Relaxed structures: Fm-3m MgO(100) on P63/mmc YCuO2(11-20)

8 cells of MgO(100) on 1 of YCuO2(11-20), with [011] along [1-100]; the film is strained by +3.0% and −4.1% in the plane and +0.4% along its normal. The learned potential PET-MAD placed the film on the substrate, for up to three pairs of terminations. DFT then relaxed up to 6 Å on each side of the interface, with the rest of the substrate held and the rest of the film rigid, and the same atoms of each slab alone.

The interface (22 Cu, 72 Mg, 116 O and 22 Y atoms), relaxed in r2SCAN+rVV10:
232
Lattice="6.0948 0 0 0 11.3472 0 0 0 50.4" pbc="T T F"
O 4.213 1.042 6.907
O 4.219 4.618 6.917
O 1.883 6.714 6.909
O 1.874 10.29 6.92
Cu 4.247 2.83 7.013
Y 6.092 5.678 6.973
Cu 1.859 8.502 7.016
Y 6.092 11.343 6.976
Y 3.046 0 8.476
Y 3.046 5.668 8.476
O 0.992 1.038 8.573
Cu 0.941 2.838 8.614
O 0.99 4.637 8.574
O 5.099 6.71 8.575
Cu 5.145 8.509 8.619
O 5.1 10.308 8.579
O 4.061 1.022 10.322
Cu 4.072 2.836 10.307
O 4.062 4.65 10.325
O 2.033 6.694 10.322
Cu 2.027 8.509 10.306
O 2.033 10.323 10.323
Y 0 0.001 10.368
Y 6.094 5.674 10.367
Y 3.047 0 12.085
O 1.016 1.024 12.085
Cu 1.016 2.837 12.085
O 1.016 4.649 12.085
Y 3.047 5.674 12.085
O 5.079 6.698 12.085
Cu 5.079 8.51 12.085
O 5.079 10.323 12.085
Y 0 0 13.844
O 4.063 1.024 13.844
Cu 4.063 2.837 13.844
O 4.063 4.649 13.844
Y 0 5.674 13.844
O 2.032 6.698 13.844
Cu 2.032 8.51 13.844
O 2.032 10.323 13.844
Y 3.047 0 15.604
O 1.016 1.024 15.604
Cu 1.016 2.837 15.604
O 1.016 4.649 15.604
Y 3.047 5.674 15.604
O 5.079 6.698 15.604
Cu 5.079 8.51 15.604
O 5.079 10.323 15.604
Y 0 0 17.363
O 4.063 1.024 17.363
Cu 4.063 2.837 17.363
O 4.063 4.649 17.363
Y 0 5.674 17.363
O 2.032 6.698 17.363
Cu 2.032 8.51 17.363
O 2.032 10.323 17.363
Y 3.047 0 19.122
O 1.016 1.024 19.122
Cu 1.016 2.837 19.122
O 1.016 4.649 19.122
Y 3.047 5.674 19.122
O 5.079 6.698 19.122
Cu 5.079 8.51 19.122
O 5.079 10.323 19.122
Y 0 5.673 20.84
Y 0 11.346 20.84
O 4.063 1.022 20.892
O 4.062 4.648 20.89
O 2.033 6.697 20.89
O 2.033 10.32 20.888
Cu 4.065 2.835 20.96
Cu 2.029 8.509 20.959
O 1.035 1.044 22.596
Cu 1.012 2.837 22.572
O 1.03 4.63 22.599
O 5.067 6.716 22.603
Cu 5.096 8.511 22.581
O 5.072 10.305 22.606
Y 3.048 5.675 22.722
Y 3.048 11.338 22.722
Cu 4.188 2.833 23.982
Cu 1.895 8.507 23.98
Y 0.001 0.014 24.216
Y 0 5.668 24.216
O 4.191 1.063 24.332
O 4.198 4.603 24.329
O 1.895 6.737 24.332
O 1.888 10.277 24.329
Mg 4.465 4.242 26.546
O 6.094 5.668 26.494
Mg 1.627 7.095 26.547
Mg 1.626 9.915 26.543
O 6.093 11.343 26.494
Mg 4.464 1.421 26.55
O 0.011 2.83 26.632
O 6.082 8.504 26.634
O 3.005 2.832 26.737
O 3.088 8.505 26.735
Mg 1.56 1.433 26.798
Mg 1.559 4.23 26.796
O 3.046 5.668 26.803
Mg 4.533 7.106 26.796
Mg 4.534 9.903 26.794
O 3.045 11.341 26.803
O 1.496 1.414 28.823
O 4.583 1.404 28.798
Mg 3.073 2.831 28.817
Mg 6.056 2.831 28.784
O 1.496 4.248 28.823
O 4.584 4.258 28.799
Mg 3.046 5.668 28.822
Mg 6.094 5.668 28.825
O 1.509 7.078 28.799
O 4.596 7.088 28.822
Mg 0.037 8.505 28.783
Mg 3.019 8.505 28.816
O 1.509 9.931 28.8
O 4.596 9.921 28.822
Mg 3.046 11.34 28.822
Mg 6.094 11.341 28.825
Mg 1.516 1.417 30.917
Mg 4.573 1.411 30.916
O 3.046 2.831 30.91
O 6.089 2.831 30.92
Mg 1.516 4.245 30.917
Mg 4.574 4.25 30.916
O 3.046 5.668 30.915
O 6.094 5.668 30.923
Mg 1.519 7.085 30.916
Mg 4.577 7.09 30.917
O 0.004 8.504 30.92
O 3.046 8.505 30.909
Mg 1.519 9.923 30.916
Mg 4.577 9.918 30.917
O 3.046 11.341 30.915
O 6.094 11.341 30.923
O 1.523 1.412 33.02
O 4.57 1.412 33.02
Mg 3.046 2.831 33.02
Mg 6.094 2.831 33.02
O 1.523 4.249 33.02
O 4.57 4.249 33.02
Mg 3.046 5.668 33.02
Mg 6.094 5.668 33.02
O 1.523 7.086 33.02
O 4.57 7.086 33.02
Mg 3.046 8.504 33.02
Mg 6.094 8.504 33.02
O 1.523 9.923 33.02
O 4.57 9.923 33.02
Mg 3.046 11.341 33.02
Mg 6.094 11.341 33.02
Mg 1.523 1.412 35.12
Mg 4.57 1.412 35.12
O 3.046 2.831 35.12
O 6.094 2.831 35.12
Mg 1.523 4.249 35.12
Mg 4.57 4.249 35.12
O 3.046 5.668 35.12
O 6.094 5.668 35.12
Mg 1.523 7.086 35.12
Mg 4.57 7.086 35.12
O 3.046 8.504 35.12
O 6.094 8.504 35.12
Mg 1.523 9.923 35.12
Mg 4.57 9.923 35.12
O 3.046 11.341 35.12
O 6.094 11.341 35.12
O 1.523 1.412 37.221
O 4.57 1.412 37.221
Mg 3.046 2.831 37.221
Mg 6.094 2.831 37.221
O 1.523 4.249 37.221
O 4.57 4.249 37.221
Mg 3.046 5.668 37.221
Mg 6.094 5.668 37.221
O 1.523 7.086 37.221
O 4.57 7.086 37.221
Mg 3.046 8.504 37.221
Mg 6.094 8.504 37.221
O 1.523 9.923 37.221
O 4.57 9.923 37.221
Mg 3.046 11.341 37.221
Mg 6.094 11.341 37.221
Mg 1.52 1.412 39.323
Mg 4.568 1.412 39.323
O 3.045 2.83 39.306
O 6.092 2.83 39.306
Mg 1.52 4.249 39.323
Mg 4.568 4.249 39.323
O 3.045 5.667 39.306
O 6.092 5.667 39.306
Mg 1.52 7.086 39.323
Mg 4.568 7.086 39.323
O 3.045 8.504 39.306
O 6.092 8.504 39.306
Mg 1.52 9.922 39.323
Mg 4.568 9.922 39.323
O 3.045 11.341 39.306
O 6.092 11.341 39.306
O 1.52 1.412 41.402
O 4.568 1.412 41.402
Mg 3.044 2.831 41.42
Mg 6.091 2.831 41.42
O 1.52 4.249 41.402
O 4.568 4.249 41.402
Mg 3.044 5.668 41.42
Mg 6.091 5.668 41.42
O 1.52 7.086 41.402
O 4.568 7.086 41.402
Mg 3.044 8.504 41.42
Mg 6.091 8.504 41.42
O 1.52 9.922 41.402
O 4.568 9.922 41.402
Mg 3.044 11.341 41.42
Mg 6.091 11.341 41.42
Mg 1.52 1.413 43.51
Mg 4.567 1.413 43.51
O 3.045 2.831 43.525
O 6.092 2.831 43.525
Mg 1.52 4.249 43.51
Mg 4.567 4.249 43.51
O 3.045 5.668 43.525
O 6.092 5.668 43.525
Mg 1.52 7.086 43.51
Mg 4.567 7.086 43.51
O 3.045 8.505 43.525
O 6.092 8.505 43.525
Mg 1.52 9.923 43.51
Mg 4.567 9.923 43.51
O 3.045 11.341 43.525
O 6.092 11.341 43.525

The strained slab of Fm-3m MgO(100) alone (72 Mg and 72 O atoms), relaxed in r2SCAN+rVV10:
144
Lattice="6.0948 0 0 0 11.3472 0 0 0 30.24" pbc="T T F"
Mg 1.524 1.411 6.723
Mg 4.572 1.411 6.723
O 0.001 2.829 6.683
O 3.048 2.829 6.683
Mg 1.524 4.248 6.723
Mg 4.572 4.248 6.723
O 0.001 5.666 6.683
O 3.048 5.666 6.683
Mg 1.524 7.085 6.723
Mg 4.572 7.085 6.723
O 0.001 8.503 6.683
O 3.048 8.503 6.683
Mg 1.524 9.921 6.723
Mg 4.572 9.921 6.723
O 0.001 11.34 6.683
O 3.048 11.34 6.683
O 1.524 1.411 8.813
O 4.572 1.411 8.813
Mg 0.001 2.829 8.806
Mg 3.048 2.829 8.806
O 1.525 4.248 8.813
O 4.572 4.248 8.813
Mg 0.001 5.666 8.806
Mg 3.048 5.666 8.806
O 1.524 7.085 8.813
O 4.572 7.085 8.813
Mg 0.001 8.503 8.806
Mg 3.048 8.503 8.806
O 1.524 9.921 8.813
O 4.572 9.921 8.813
Mg 0.001 11.34 8.806
Mg 3.048 11.34 8.806
Mg 1.525 1.411 10.916
Mg 4.572 1.411 10.916
O 0.001 2.829 10.915
O 3.048 2.829 10.915
Mg 1.525 4.248 10.916
Mg 4.572 4.248 10.916
O 0.001 5.666 10.915
O 3.048 5.666 10.915
Mg 1.525 7.085 10.916
Mg 4.572 7.085 10.916
O 0.001 8.503 10.915
O 3.048 8.503 10.915
Mg 1.525 9.921 10.916
Mg 4.572 9.921 10.916
O 0.001 11.34 10.915
O 3.048 11.34 10.915
O 1.525 1.411 13.02
O 4.572 1.411 13.02
Mg 0.001 2.829 13.02
Mg 3.048 2.829 13.02
O 1.525 4.248 13.02
O 4.572 4.248 13.02
Mg 0.001 5.666 13.02
Mg 3.048 5.666 13.02
O 1.525 7.085 13.02
O 4.572 7.085 13.02
Mg 0.001 8.503 13.02
Mg 3.048 8.503 13.02
O 1.525 9.921 13.02
O 4.572 9.921 13.02
Mg 0.001 11.34 13.02
Mg 3.048 11.34 13.02
Mg 1.525 1.411 15.12
Mg 4.572 1.411 15.12
O 0.001 2.829 15.12
O 3.048 2.829 15.12
Mg 1.525 4.248 15.12
Mg 4.572 4.248 15.12
O 0.001 5.666 15.12
O 3.048 5.666 15.12
Mg 1.525 7.085 15.12
Mg 4.572 7.085 15.12
O 0.001 8.503 15.12
O 3.048 8.503 15.12
Mg 1.525 9.921 15.12
Mg 4.572 9.921 15.12
O 0.001 11.34 15.12
O 3.048 11.34 15.12
O 1.525 1.411 17.22
O 4.572 1.411 17.22
Mg 0.001 2.829 17.22
Mg 3.048 2.829 17.22
O 1.525 4.248 17.22
O 4.572 4.248 17.22
Mg 0.001 5.666 17.22
Mg 3.048 5.666 17.22
O 1.525 7.085 17.22
O 4.572 7.085 17.22
Mg 0.001 8.503 17.22
Mg 3.048 8.503 17.22
O 1.525 9.921 17.22
O 4.572 9.921 17.22
Mg 0.001 11.34 17.22
Mg 3.048 11.34 17.22
Mg 1.522 1.411 19.323
Mg 4.57 1.411 19.323
O -0.001 2.829 19.306
O 3.047 2.829 19.306
Mg 1.522 4.247 19.323
Mg 4.57 4.247 19.323
O -0.001 5.666 19.306
O 3.047 5.666 19.306
Mg 1.522 7.084 19.323
Mg 4.57 7.084 19.323
O -0.001 8.503 19.306
O 3.047 8.503 19.306
Mg 1.522 9.921 19.323
Mg 4.57 9.921 19.323
O -0.001 11.339 19.306
O 3.047 11.339 19.306
O 1.522 1.411 21.401
O 4.57 1.411 21.401
Mg 3.046 2.829 21.419
Mg 6.093 2.829 21.419
O 1.522 4.247 21.401
O 4.57 4.247 21.401
Mg 3.046 5.666 21.419
Mg 6.093 5.666 21.419
O 1.522 7.084 21.401
O 4.57 7.084 21.401
Mg 3.046 8.503 21.419
Mg 6.093 8.503 21.419
O 1.522 9.921 21.401
O 4.57 9.921 21.401
Mg 3.046 11.34 21.419
Mg 6.093 11.34 21.419
Mg 1.522 1.411 23.509
Mg 4.569 1.411 23.509
O 3.047 2.83 23.524
O 6.094 2.83 23.524
Mg 1.522 4.248 23.509
Mg 4.569 4.248 23.509
O 3.047 5.667 23.524
O 6.094 5.667 23.524
Mg 1.522 7.085 23.509
Mg 4.569 7.085 23.509
O 3.047 8.503 23.524
O 6.094 8.503 23.524
Mg 1.522 9.921 23.509
Mg 4.569 9.921 23.509
O 3.047 11.34 23.524
O 6.094 11.34 23.524
